Relaxed surfaces of CaZn5 (P6/mmm)

Miller indices refer to the conventional cell with roughly a = 5.3 Å, c = 4.1 Å. A slab's termination, or an adsorbate's site, needn't be the most stable one. Unless it was free, the lattice is the bulk crystal's, which may come from another functional.

A (10-10) slab (3 Ca and 15 Zn atoms), relaxed in r2SCAN with the first 6 atoms held:
18
Lattice="4.1698 0 0 0 5.3173 0 0 0 27.2998" pbc="T T F"
Zn 2.085 0 12.115
Ca 0 2.659 12.115
Zn 0 0 13.65
Zn 2.085 1.329 14.417
Zn 2.085 3.988 14.417
Zn 0 2.659 15.185
Ca 0 0 7.461
Zn 2.085 2.659 7.542
Zn 0 2.659 9.023
Zn 2.085 1.304 9.789
Zn 2.085 4.013 9.789
Zn 0 0 10.593
Ca 0 0 16.719
Zn 2.085 2.659 16.767
Zn 0 2.659 18.708
Zn 2.085 1.277 18.979
Zn 2.085 4.04 18.979
Zn 0 0 19.634

A (10-10) slab (6 Ca and 30 Zn atoms), relaxed in r2SCAN with the first 14 atoms held:
36
Lattice="6.7573 0 0 1.6111 6.5624 0 0 0 28.8347" pbc="T T F"
Zn 2.092 1.641 12.115
Zn 6.276 4.922 12.115
Zn 4.425 0.82 12.882
Zn 6.517 2.461 12.882
Zn 1.852 4.102 12.882
Zn 3.944 5.742 12.882
Zn 0 0 13.65
Zn 4.184 3.281 13.65
Ca 2.092 1.641 15.185
Zn 5.471 1.641 15.185
Zn 2.898 4.922 15.185
Ca 6.276 4.922 15.185
Zn 0 0 16.72
Zn 4.184 3.281 16.72
Zn 8.36 6.556 7.768
Zn 4.435 0.906 8.383
Zn 6.432 2.462 8.394
Zn 1.938 4.091 8.383
Zn 3.925 5.66 8.394
Zn 2.059 1.615 8.848
Zn 6.305 4.944 8.842
Ca 4.183 3.28 10.475
Ca 0.002 0.001 10.647
Zn 3.378 0.005 10.586
Zn 0.81 3.279 10.586
Zn 4.436 0.833 17.524
Zn 6.507 2.449 17.521
Zn 1.866 4.109 17.524
Zn 3.93 5.735 17.521
Zn 2.096 1.643 18.194
Zn 6.274 4.92 18.278
Zn 7.548 3.298 19.794
Zn 5.002 6.544 19.794
Ca 4.274 3.351 19.864
Ca 8.274 6.489 19.861
Zn 2.084 1.635 21.003

A (11-21) slab (10 Ca and 50 Zn atoms), relaxed in r2SCAN:
60
Lattice="6.7573 0 0 -0.962 13.4803 0 0 0 26.2287" pbc="T T F"
Zn 6.413 0.322 7.876
Ca 4.183 2.449 8.474
Ca 3.722 9.069 8.523
Zn 2.067 0.161 8.626
Zn 0.716 2.437 8.558
Zn 6.261 4.8 8.561
Zn 3.938 5.816 8.617
Zn 1.515 6.88 8.568
Zn 0.285 9.096 8.627
Zn 5.797 11.372 8.606
Zn 3.445 12.571 8.578
Zn 1.812 4.561 9.619
Zn 1.403 11.311 9.655
Zn 2.115 2.27 10.791
Zn 6.498 3.379 10.85
Zn 4.142 4.463 10.845
Zn 2.892 6.745 10.85
Zn 3.7 11.204 10.811
Ca 6.269 6.74 10.874
Zn 1.636 9.004 10.864
Zn -0.715 10.107 10.871
Zn 2.415 13.478 10.881
Ca -0.939 13.457 10.955
Zn 4.419 2.174 11.987
Zn 3.95 8.907 11.982
Zn 2.327 1.015 13.11
Zn 0 2.122 13.119
Ca 2.092 4.344 13.114
Zn 5.471 4.344 13.114
Zn 4.184 6.566 13.11
Zn 1.857 7.673 13.118
Zn -0.458 8.833 13.102
Ca 1.611 11.084 13.114
Zn 4.99 11.084 13.114
Zn 3.681 13.335 13.127
Zn -0.235 6.514 14.241
Zn -0.728 13.262 14.247
Zn 0.807 8.691 15.347
Ca 4.161 8.711 15.274
Zn 1.292 1.943 15.379
Ca 4.673 1.948 15.355
Zn 0.042 4.226 15.383
Zn 4.443 5.309 15.379
Zn 2.069 6.418 15.438
Zn -0.478 10.965 15.418
Zn 3.937 12.061 15.358
Zn 1.586 13.164 15.365
Zn 2.372 4.127 16.61
Zn 1.82 10.858 16.574
Zn 0.246 2.872 17.612
Zn 2.117 8.527 17.602
Zn 4.182 10.797 17.623
Zn 2.937 13.072 17.602
Zn 2.67 1.808 17.66
Zn 4.681 3.889 17.668
Zn 3.468 6.251 17.671
Zn -0.222 9.598 17.651
Ca -0.5 13.099 17.706
Ca 0.001 6.24 17.755
Zn 4.528 8.366 18.353

A (20-21) slab (12 Ca and 60 Zn atoms), relaxed in r2SCAN:
72
Lattice="9.8905 0 0 -2.8587 10.2432 0 0 0 27.1136" pbc="T T F"
Ca 6.991 10.234 7.591
Zn 3.437 3.706 8.247
Zn 2.064 8.872 8.156
Zn 6.687 0.497 8.502
Zn 1.056 2.915 8.461
Zn 4.535 8.154 8.511
Zn -0.41 8.3 8.453
Zn 5.847 2.901 8.561
Zn 5.057 5.663 8.562
Zn 8.409 2.489 8.728
Zn 7.058 7.345 8.709
Ca 3.508 0.95 9.429
Ca 2.013 6.112 9.383
Zn 7.227 4.778 9.682
Zn 5.556 9.837 10.239
Zn 0.295 1.451 10.496
Zn -0.373 4.023 10.515
Zn -1.099 6.61 10.51
Zn 3.095 9.14 10.546
Zn -1.853 9.161 10.47
Zn 4.587 4.041 10.577
Zn 2.087 3.356 10.841
Zn 0.639 8.449 10.897
Ca 7.017 2.029 11.496
Ca 5.637 7.017 11.455
Zn 2.099 0.569 12.183
Zn 0.649 5.723 12.201
Zn 3.833 2.442 12.547
Zn 8.044 5.005 12.461
Zn 6.653 10.145 12.543
Zn 3.095 5.01 12.579
Zn 2.388 7.572 12.601
Zn 1.7 10.131 12.572
Zn 5.573 4.324 12.943
Zn 4.197 9.432 12.856
Ca 0.67 2.941 13.526
Ca -0.785 8.068 13.587
Zn 4.203 6.685 14.171
Zn 5.579 1.577 14.258
Zn 8.076 0.878 14.542
Zn 7.388 3.437 14.512
Zn 6.68 5.999 14.534
Zn 3.123 0.864 14.571
Zn 5.943 8.567 14.567
Zn 1.731 6.003 14.653
Zn 0.645 0.196 14.931
Zn -0.764 5.286 14.913
Ca 2.759 8.98 15.617
Ca 4.139 3.992 15.659
Zn 9.136 2.56 16.216
Zn 7.689 7.653 16.273
Zn 5.188 6.968 16.537
Zn 1.738 1.848 16.643
Zn 6.681 1.868 16.568
Zn 0.984 4.399 16.603
Zn 0.258 6.986 16.599
Zn -0.41 9.558 16.618
Zn 4.22 1.172 16.874
Zn 2.548 6.231 17.432
Ca 7.763 4.897 17.73
Ca 6.267 10.059 17.685
Zn 2.717 3.664 18.404
Zn 1.366 8.52 18.385
Zn 5.947 0.268 18.612
Zn 5.241 2.855 18.603
Zn 4.718 5.346 18.551
Zn 3.929 8.108 18.552
Zn 0.295 2.709 18.661
Zn -1.171 8.094 18.652
Zn 6.339 7.303 18.866
Zn 7.712 2.137 18.957
Ca 2.784 0.775 19.522

A (11-20) slab (10 Ca and 50 Zn atoms), relaxed in r2SCAN:
60
Lattice="8.3396 0 0 0 9.2098 0 0 0 28.3132" pbc="T T F"
Zn 6.255 2.38 7.757
Zn 6.255 6.829 7.757
Ca 4.234 4.605 8.732
Ca 8.275 4.605 8.732
Zn 0.027 1.455 8.776
Zn 4.142 1.455 8.776
Zn 0.027 7.755 8.776
Zn 4.142 7.755 8.776
Zn 6.255 0 8.949
Zn 2.085 0 9.093
Zn 2.085 2.368 10.011
Zn 2.085 6.842 10.011
Zn 6.255 2.261 10.308
Zn 6.255 6.948 10.308
Zn 2.085 4.605 11.34
Ca 4.211 0 11.519
Ca 8.298 0 11.519
Zn 0.02 3.09 11.476
Zn 4.149 3.09 11.476
Zn 6.255 4.605 11.461
Zn 0.02 6.12 11.476
Zn 4.149 6.12 11.476
Zn 2.085 2.3 12.777
Zn 2.085 6.91 12.777
Zn 6.255 2.339 12.888
Zn 6.255 6.871 12.888
Zn 2.085 0 14.102
Zn 6.255 0 14.211
Zn 0 1.546 14.157
Zn 4.17 1.546 14.157
Ca 0 4.605 14.157
Ca 4.17 4.605 14.157
Zn 0 7.664 14.157
Zn 4.17 7.664 14.157
Zn 2.085 2.339 15.426
Zn 2.085 6.871 15.426
Zn 6.255 2.3 15.536
Zn 6.255 6.91 15.536
Ca 0.041 0 16.794
Ca 4.129 0 16.794
Zn 4.19 3.09 16.837
Zn 8.319 3.09 16.837
Zn 4.19 6.12 16.837
Zn 8.319 6.12 16.837
Zn 2.085 4.605 16.852
Zn 6.255 4.605 16.973
Zn 2.085 2.261 18.005
Zn 2.085 6.948 18.005
Zn 6.255 2.368 18.302
Zn 6.255 6.842 18.302
Zn 6.255 0 19.221
Zn 2.085 0 19.364
Zn 4.197 1.455 19.537
Zn 8.312 1.455 19.537
Zn 4.197 7.755 19.537
Zn 8.312 7.755 19.537
Ca 0.064 4.605 19.581
Ca 4.105 4.605 19.581
Zn 2.085 2.38 20.556
Zn 2.085 6.829 20.556

A (30-31) slab (16 Ca and 80 Zn atoms), relaxed in r2SCAN:
96
Lattice="10.6346 0 0 2.6586 13.33 0 0 0 26.5438" pbc="T T F"
Zn 10.624 11.276 7.608
Ca 5.341 0.081 8.246
Ca 10.601 0.095 8.235
Zn 10.64 8.789 8.199
Zn 2.647 4.312 8.274
Zn 7.981 4.339 8.28
Zn 4.04 6.432 8.307
Zn 6.575 6.449 8.325
Zn 9.374 6.491 8.326
Zn 11.904 6.476 8.305
Zn 5.305 8.714 8.371
Zn 2.658 1.913 8.893
Zn 7.985 1.97 8.948
Zn 2.69 8.419 9.292
Zn 7.94 8.439 9.253
Ca 5.316 3.845 9.642
Zn 4.04 10.6 9.603
Zn 6.584 10.601 9.615
Zn 9.249 10.582 9.636
Zn 12.018 10.576 9.623
Zn 5.307 12.806 9.588
Zn 10.633 12.845 9.598
Ca 10.628 3.855 9.656
Zn 2.656 5.874 10.45
Zn 7.976 5.875 10.453
Ca 10.626 7.83 11.019
Zn 1.324 1.167 11.104
Zn 3.992 1.166 11.102
Zn 6.632 1.158 11.109
Zn 9.316 1.159 11.109
Zn 2.656 3.38 11.112
Ca 5.322 7.794 11.103
Zn 7.943 12.248 11.104
Zn 2.691 12.253 11.086
Zn 7.966 3.371 11.179
Zn 2.682 9.727 11.736
Zn 7.95 9.71 11.743
Zn 2.643 7.295 12.548
Ca 10.635 11.744 12.484
Zn 5.33 2.859 12.596
Zn 10.632 2.852 12.601
Zn 1.332 5.053 12.6
Zn 3.986 5.058 12.61
Zn 6.649 5.063 12.625
Zn 9.302 5.053 12.615
Zn 7.983 7.283 12.589
Ca 5.313 11.754 12.562
Zn 5.323 0.369 13.273
Zn 10.629 0.363 13.271
Zn 3.99 9.003 13.933
Zn 6.644 9.009 13.944
Zn 9.308 9.008 13.929
Zn 11.962 8.998 13.918
Zn 2.646 11.202 13.948
Zn 7.978 11.209 13.942
Ca 2.663 2.307 13.982
Zn 5.333 6.767 13.996
Zn 10.627 6.779 13.955
Ca 7.976 2.317 14.059
Zn 5.294 4.335 14.808
Zn 10.66 4.351 14.801
Zn 10.668 1.814 15.44
Ca 2.654 6.268 15.441
Zn 5.32 10.682 15.432
Zn 10.645 10.69 15.365
Zn 3.984 12.895 15.442
Zn 6.652 12.895 15.44
Zn 9.295 12.903 15.435
Zn 11.978 12.904 15.435
Zn 5.285 1.809 15.458
Ca 7.984 6.231 15.524
Zn 5.32 8.188 16.094
Zn 10.634 8.187 16.091
Zn 7.977 1.217 16.946
Zn 1.392 3.46 16.928
Zn 3.936 3.462 16.94
Zn 6.592 3.485 16.921
Zn 9.361 3.48 16.908
Ca 2.66 10.216 16.902
Ca 7.983 10.207 16.888
Zn 2.669 1.256 16.956
Zn 5.286 5.643 17.252
Zn 10.67 5.622 17.29
Zn 10.625 12.091 17.595
Zn 5.318 12.148 17.65
Zn 2.671 5.347 18.173
Zn 3.936 7.629 18.236
Zn 6.707 7.585 18.239
Zn 9.237 7.57 18.218
Zn 12.035 7.613 18.218
Ca 5.351 0.636 18.309
Ca 10.611 0.651 18.297
Zn 7.971 5.273 18.344
Zn 5.329 9.749 18.27
Zn 10.629 9.723 18.264
Zn 7.987 2.786 18.935

A (21-31) slab (14 Ca and 70 Zn atoms), relaxed in r2SCAN:
84
Lattice="9.8905 0 0 -4.1732 12.8541 0 0 0 26.2633" pbc="T T F"
Zn -0.501 2.554 7.65
Zn 7.638 4.278 7.846
Zn 5.584 10.767 7.984
Ca 6.347 1.499 8.231
Zn 5.289 4.892 8.318
Ca 4.234 7.935 8.266
Zn 3.189 11.298 8.306
Zn 0.231 4.95 8.399
Zn -1.895 11.331 8.545
Zn 2.789 5.232 8.728
Zn 0.683 11.632 8.71
Zn 1.611 2.791 9.009
Zn 3.182 0.746 9.074
Zn 1.066 7.177 9.13
Zn -0.576 9.196 9.268
Ca -0.021 0.219 9.83
Zn 6.798 9.506 9.805
Zn 1.87 9.597 9.829
Zn 3.923 3.199 9.901
Ca -2.086 6.492 9.86
Zn -1.044 3.259 10.056
Zn 6.353 3.743 10.438
Zn 4.305 10.223 10.44
Zn 4.585 5.641 10.74
Zn 2.496 12.095 10.695
Zn 4.933 1.129 11.001
Zn 2.847 7.5 10.991
Zn 5.338 8.078 11.444
Zn 7.4 1.639 11.547
Zn 2.421 1.679 11.457
Ca 1.441 4.811 11.505
Zn 0.372 8.075 11.485
Ca -0.613 11.291 11.501
Zn -2.086 8.645 12.081
Zn -0.017 2.21 12.159
Zn 6.07 10.537 12.237
Zn 8.07 4.073 12.405
Zn 6.374 5.996 12.616
Zn 4.304 12.39 12.611
Zn 1.043 0.086 13.132
Zn 5.989 0.086 13.132
Zn -1.043 6.513 13.132
Zn 3.902 6.513 13.132
Ca 2.847 9.72 13.102
Ca 4.957 3.306 13.161
Zn 1.43 7.029 13.647
Zn 3.5 0.636 13.652
Zn -0.266 8.953 13.859
Zn 1.734 2.488 14.026
Zn -2.069 10.816 14.104
Zn 0 4.38 14.183
Zn 0.404 11.387 14.717
Ca 8.417 1.735 14.762
Zn 2.466 4.948 14.82
Zn 7.432 4.951 14.778
Ca 6.363 8.215 14.759
Zn 5.383 11.347 14.806
Zn 4.957 5.525 15.273
Zn 2.871 11.897 15.262
Zn 3.219 7.384 15.523
Zn 5.308 0.931 15.568
Zn 3.499 2.803 15.823
Zn 1.451 9.283 15.825
Zn -1.043 9.767 16.207
Zn 5.934 3.428 16.434
Ca 0 6.534 16.403
Zn 3.881 9.827 16.362
Ca -2.066 12.807 16.434
Zn 1.005 3.52 16.458
Zn 8.38 3.83 16.995
Zn 6.738 5.849 17.134
Zn 4.622 12.28 17.19
Zn 6.193 10.235 17.254
Zn 5.015 7.794 17.535
Zn 7.121 1.394 17.553
Zn -0.192 1.695 17.718
Zn -2.317 8.076 17.865
Zn 2.515 8.134 17.945
Zn 4.615 1.728 17.957
Ca 3.57 5.091 17.997
Ca 1.457 11.527 18.033
Zn 2.22 2.259 18.28
Zn 0.166 8.747 18.418
Zn -1.586 10.472 18.613

A (0001) slab (4 Ca and 20 Zn atoms), relaxed in r2SCAN with the first 12 atoms held:
24
Lattice="5.3173 0 0 -2.6586 4.6049 0 0 0 29.6142" pbc="T T F"
Zn 2.659 0 11.68
Zn -1.329 2.302 11.68
Zn 1.329 2.302 11.68
Ca 0 0 13.765
Zn 2.659 1.535 13.765
Zn 0 3.07 13.765
Zn 2.659 0 15.85
Zn -1.329 2.302 15.85
Zn 1.329 2.302 15.85
Ca 0 0 17.934
Zn 2.659 1.535 17.934
Zn 0 3.07 17.934
Zn 2.659 0 7.399
Zn -1.329 2.302 7.399
Zn 1.329 2.302 7.399
Ca 0 0 9.566
Zn 2.659 1.535 9.577
Zn 0 3.07 9.577
Zn 2.659 0 20.031
Zn -1.329 2.302 20.031
Zn 1.329 2.302 20.031
Ca 0 0 22.12
Zn 2.659 1.535 22.149
Zn 0 3.07 22.149

A (21-32) slab (16 Ca and 80 Zn atoms), relaxed in r2SCAN:
96
Lattice="12.4245 0 0 5.5977 12.3008 0 0 0 25.7089" pbc="T T F"
Zn 11.382 2.854 7.633
Zn 9.533 1.206 7.672
Zn 2.861 1.166 7.813
Zn 14.257 8.871 7.976
Zn 13.839 3.13 8.116
Ca 2.951 6.094 8.102
Ca 5.627 12.255 8.075
Zn 4.308 9.245 8.205
Zn 6.793 9.345 8.475
Zn 4.031 3.298 8.572
Zn 14.875 11.188 8.725
Zn 12.072 5.004 8.798
Zn 5.889 5.075 8.849
Zn 8.617 11.199 8.776
Zn 5.038 0.653 9.018
Zn 7.771 6.765 8.992
Ca 11.82 10.127 9.343
Zn 7.589 0.736 9.399
Ca 9.021 3.927 9.353
Zn 10.372 6.788 9.451
Zn 12.935 7.252 9.712
Zn 8.733 8.862 10.021
Zn 10.136 0.993 10.133
Zn 5.987 2.734 10.144
Zn 12.093 2.681 10.167
Zn 14.961 8.891 10.327
Zn 14.074 4.393 10.36
Zn 16.822 10.661 10.426
Zn 4.191 4.657 10.801
Ca 5.581 7.792 10.821
Zn 6.959 10.781 10.803
Ca 2.789 1.566 10.894
Zn 9.542 10.981 11.232
Zn 6.774 4.945 11.287
Zn 5.951 0.391 11.481
Zn 14.865 6.557 11.466
Zn 12.145 0.426 11.597
Zn 8.718 6.601 11.555
Zn 10.687 8.296 11.58
Zn 7.962 2.078 11.65
Ca 11.793 5.465 12.164
Zn 13.175 8.424 12.167
Zn 10.423 2.36 12.286
Ca 14.567 11.54 12.29
Zn 12.936 2.677 12.609
Zn 15.734 8.686 12.737
Zn 2.506 4.268 12.838
Zn 11.509 10.401 12.833
Zn 8.697 4.262 12.875
Zn 5.276 10.395 12.871
Zn 4.472 5.977 12.972
Zn 7.271 11.985 13.1
Zn 4.186 0.002 13.423
Ca 5.639 3.122 13.419
Zn 7.031 6.238 13.542
Ca 8.413 9.197 13.545
Zn 6.646 0.283 14.058
Zn 2.464 1.935 14.112
Zn 9.519 6.366 14.129
Zn 8.658 1.97 14.228
Zn 5.342 8.105 14.243
Zn 11.488 8.061 14.154
Zn 13.433 9.717 14.422
Zn 10.665 3.682 14.477
Ca 11.82 0.796 14.815
Zn 13.248 3.881 14.905
Ca 14.625 6.87 14.888
Zn 16.015 10.005 14.908
Zn 3.384 4.001 15.283
Zn 6.132 10.269 15.349
Zn 5.245 5.772 15.381
Zn 8.113 11.981 15.542
Zn 4.473 1.369 15.576
Zn 14.219 11.928 15.565
Zn 11.473 5.8 15.688
Zn 7.272 7.41 15.997
Zn 7.02 1.625 16.31
Zn 9.834 7.874 16.258
Ca 8.386 4.535 16.366
Ca 11.185 10.736 16.356
Zn 9.571 1.708 16.691
Zn 12.436 7.897 16.717
Zn 11.59 3.463 16.933
Zn 14.318 9.587 16.86
Zn 8.134 9.659 16.911
Zn 5.332 3.474 16.984
Zn 16.175 11.364 17.137
Zn 13.413 5.318 17.234
Zn 3.474 5.417 17.504
Ca 2.155 2.407 17.634
Ca 4.831 8.568 17.607
Zn 6.367 11.532 17.593
Zn 5.95 5.791 17.733
Zn 11.747 1.195 17.896
Zn 5.076 1.155 18.037
Zn 8.824 11.808 18.076

A (21-30) slab (12 Ca and 60 Zn atoms), relaxed in r2SCAN:
72
Lattice="8.3396 0 0 0 14.0682 0 0 0 25.463" pbc="T T F"
Ca 4.174 9.081 7.716
Zn 6.267 2.029 7.762
Zn 4.16 5.941 8.248
Zn 0.007 6.022 8.371
Zn 6.267 4.61 8.523
Zn 2.11 11.623 8.494
Zn 6.219 11.654 8.513
Zn 4.157 3.149 8.6
Zn 0.018 3.132 8.657
Zn 2.078 4.607 8.694
Ca 4.152 14.063 8.91
Ca 8.319 13.992 9.085
Zn 6.189 7.032 9.245
Zn 2.15 7.081 9.203
Zn 8.334 10.876 9.646
Zn 2.092 2.416 9.939
Zn 8.336 8.183 9.945
Zn 4.17 11.101 9.897
Zn 2.139 9.51 10.139
Zn 6.197 9.498 10.13
Zn 6.258 2.584 10.245
Zn 4.171 7.976 10.577
Ca 4.201 4.954 11.115
Ca 8.316 5.085 11.142
Zn 2.019 11.993 11.057
Zn 6.32 12.017 11.055
Zn 4.151 1.911 11.429
Zn 0.029 1.995 11.46
Zn 2.064 0.482 11.712
Zn 6.278 0.506 11.824
Zn 1.992 7.524 11.852
Zn 6.344 7.523 11.879
Zn 4.174 13.1 11.931
Zn 0 13.074 12.155
Zn 2.095 3.015 12.628
Ca 0 9.982 12.645
Zn 6.265 3.014 12.835
Ca 4.17 10.115 12.818
Zn 4.17 7.023 13.308
Zn 0.004 6.998 13.532
Zn 2.108 5.523 13.639
Zn 2.174 12.575 13.584
Zn 6.162 12.574 13.611
Zn 6.234 5.547 13.751
Zn 4.199 4.035 14.003
Zn 8.32 4.118 14.034
Ca 4.146 0.944 14.321
Ca 0.031 1.075 14.348
Zn 2.15 8.08 14.408
Zn 6.189 8.104 14.406
Zn 0.001 12.121 14.886
Zn 2.088 3.445 15.218
Zn 2.028 10.6 15.333
Zn 6.309 10.587 15.324
Zn 6.262 3.613 15.524
Zn 4.166 11.915 15.518
Zn 0.001 8.997 15.566
Zn 4.164 9.222 15.817
Zn 2.019 13.065 16.218
Zn 6.32 13.017 16.26
Ca 4.149 6.105 16.377
Ca 8.322 6.035 16.553
Zn 6.248 1.423 16.769
Zn 4.188 2.897 16.806
Zn 2.097 1.419 16.94
Zn 8.326 2.88 16.863
Zn 2.049 8.443 16.95
Zn 6.279 8.474 16.969
Zn 4.177 0.008 17.092
Zn 8.329 0.088 17.214
Zn 2.098 4.001 17.701
Ca 0.004 11.017 17.747
